Relaxed structures: Mg4RhNi

One point defect at a time was put into Mg4RhNi: Mg vacancy; Ni-on-Mg antisite; O interstitial. The perfect cell has 24 atoms. Its lattice was held, and the atoms relaxed.

A neutral Mg vacancy in Mg4RhNi (I422), 24-atom cell, relaxed in r2SCAN:
23
Lattice="0 -6.1701 5.5434 -6.1701 0 5.5434 -6.1701 0 -5.5434" pbc="T T T"
Mg -4.973 -1.909 -1.534
Mg -8.082 -1.14 -1.414
Ni -6.163 -0.019 -0.001
Ni -6.193 -6.141 0.07
Rh -9.237 -3.084 0.073
Mg -8.157 -5.072 1.386
Mg -5.041 -4.19 1.384
Mg -7.275 -1.956 1.388
Mg -1.106 -2.004 1.383
Mg -4.23 -1.145 1.386
Rh -6.169 -6.152 2.699
Ni -9.226 -3.108 2.702
Ni -3.104 -3.078 2.772
Rh -6.175 -0.01 2.781
Mg -10.396 -5.008 4.134
Mg -7.301 -4.235 4.139
Mg -4.225 -4.997 4.186
Mg -1.15 -4.216 4.176
Mg -8.093 -1.141 4.181
Mg -4.995 -1.888 4.306
Rh -9.265 -3.09 5.534
Mg -8.232 -5.147 6.929
Mg -5.089 -4.191 6.932

A neutral Mg vacancy in Mg4RhNi (I422), 24-atom cell, relaxed in PBEsol:
23
Lattice="0 -6.1774 5.502 -6.1774 0 5.502 -6.1774 0 -5.502" pbc="T T T"
Mg -4.969 -1.906 -1.536
Mg -8.095 -1.141 -1.399
Ni -6.17 -0.016 0
Ni -6.204 -6.143 0.064
Rh -9.245 -3.092 0.067
Mg -8.171 -5.082 1.375
Mg -5.052 -4.194 1.372
Mg -7.283 -1.963 1.379
Mg -1.102 -2.005 1.372
Mg -4.236 -1.147 1.375
Rh -6.18 -6.156 2.684
Ni -9.232 -3.116 2.687
Ni -3.105 -3.082 2.751
Rh -6.182 -0.006 2.757
Mg -10.405 -5.02 4.109
Mg -7.306 -4.236 4.115
Mg -1.147 -4.217 4.138
Mg -8.109 -1.139 4.144
Mg -4.23 -5.006 4.15
Mg -4.995 -1.88 4.287
Rh -9.272 -3.093 5.496
Mg -8.264 -5.176 6.877
Mg -5.093 -4.191 6.881

A neutral Ni-on-Mg antisite in Mg4RhNi (I422), 24-atom cell, relaxed in r2SCAN:
24
Lattice="0 -6.1701 5.5434 -6.1701 0 5.5434 -6.1701 0 -5.5434" pbc="T T T"
Mg -4.978 -1.907 -1.484
Mg -8.088 -1.117 -1.411
Rh -9.233 -3.05 0.029
Rh -3.074 -3.063 0.012
Ni -12.261 -0.017 0.077
Mg -8.127 -5.042 1.386
Mg -5.022 -4.206 1.388
Mg -1.06 -2 1.388
Mg -7.291 -1.937 1.383
Ni -10.726 -1.471 1.386
Mg -4.208 -1.123 1.386
Rh -6.135 -6.148 2.743
Ni -9.272 -3.006 2.695
Ni -3.064 -3.08 2.77
Mg -10.364 -4.996 4.134
Mg -7.312 -4.194 4.148
Mg -4.202 -5.003 4.183
Mg -1.109 -4.227 4.167
Mg -8.082 -1.109 4.181
Mg -4.992 -1.893 4.256
Ni -6.165 -6.149 5.545
Mg -8.256 -5.171 6.929
Mg -5.085 -4.145 6.927
Rh -6.149 -6.159 8.303

A neutral Ni-on-Mg antisite in Mg4RhNi (I422), 24-atom cell, relaxed in PBEsol:
24
Lattice="0 -6.1774 5.502 -6.1774 0 5.502 -6.1774 0 -5.502" pbc="T T T"
Mg -4.98 -1.908 -1.471
Mg -8.103 -1.118 -1.397
Rh -9.246 -3.056 0.027
Rh -3.075 -3.07 0.017
Ni -12.279 -0.015 0.072
Mg -8.136 -5.048 1.375
Mg -5.03 -4.212 1.377
Mg -1.054 -2.002 1.376
Mg -7.3 -1.941 1.374
Ni -10.701 -1.435 1.375
Mg -4.212 -1.123 1.375
Rh -6.145 -6.158 2.724
Ni -3.066 -3.085 2.744
Ni -9.281 -3.013 2.679
Mg -10.376 -5.008 4.108
Mg -4.207 -5.014 4.148
Mg -7.318 -4.201 4.121
Mg -1.113 -4.23 4.132
Mg -8.097 -1.11 4.145
Mg -4.997 -1.892 4.222
Ni -6.174 -6.155 5.509
Mg -8.297 -5.208 6.877
Mg -5.09 -4.143 6.876
Rh -6.158 -6.163 8.236

A neutral O interstitial in Mg4RhNi (I422), 24-atom cell, relaxed in r2SCAN:
{"group": "F222", "cell": {"a": 11.087, "b": 12.34, "c": 12.34}, "sites": [["Mg", "16k", 0.1176, 0.0873, 0.4128], ["Mg", "16k", 0.1255, 0.1619, 0.6611], ["Mg", "16k", 0.1276, 0.0902, 0.9096], ["Mg", "16k", 0.1282, 0.1593, 0.1594], ["Ni", "8g", 0, 0, 0.2421], ["Ni", "8h", 0.25, 0.25, 0.5002], ["O", "4b", 0, 0, 0.5], ["Rh", "8f", 0, 0.2415, 0], ["Rh", "8i", 0.25, 0.0003, 0.75]]}

A neutral O interstitial in Mg4RhNi (I422), 24-atom cell, relaxed in PBEsol:
{"group": "F222", "cell": {"a": 11.004, "b": 12.355, "c": 12.355}, "sites": [["Mg", "16k", 0.1186, 0.0873, 0.4126], ["Mg", "16k", 0.125, 0.1612, 0.6604], ["Mg", "16k", 0.1274, 0.0901, 0.9097], ["Mg", "16k", 0.128, 0.1593, 0.1593], ["Ni", "8g", 0, 0, 0.2426], ["Ni", "8h", 0.25, 0.25, 0.5002], ["O", "4b", 0, 0, 0.5], ["Rh", "8f", 0, 0.2422, 0], ["Rh", "8i", 0.25, 0.0004, 0.75]]}
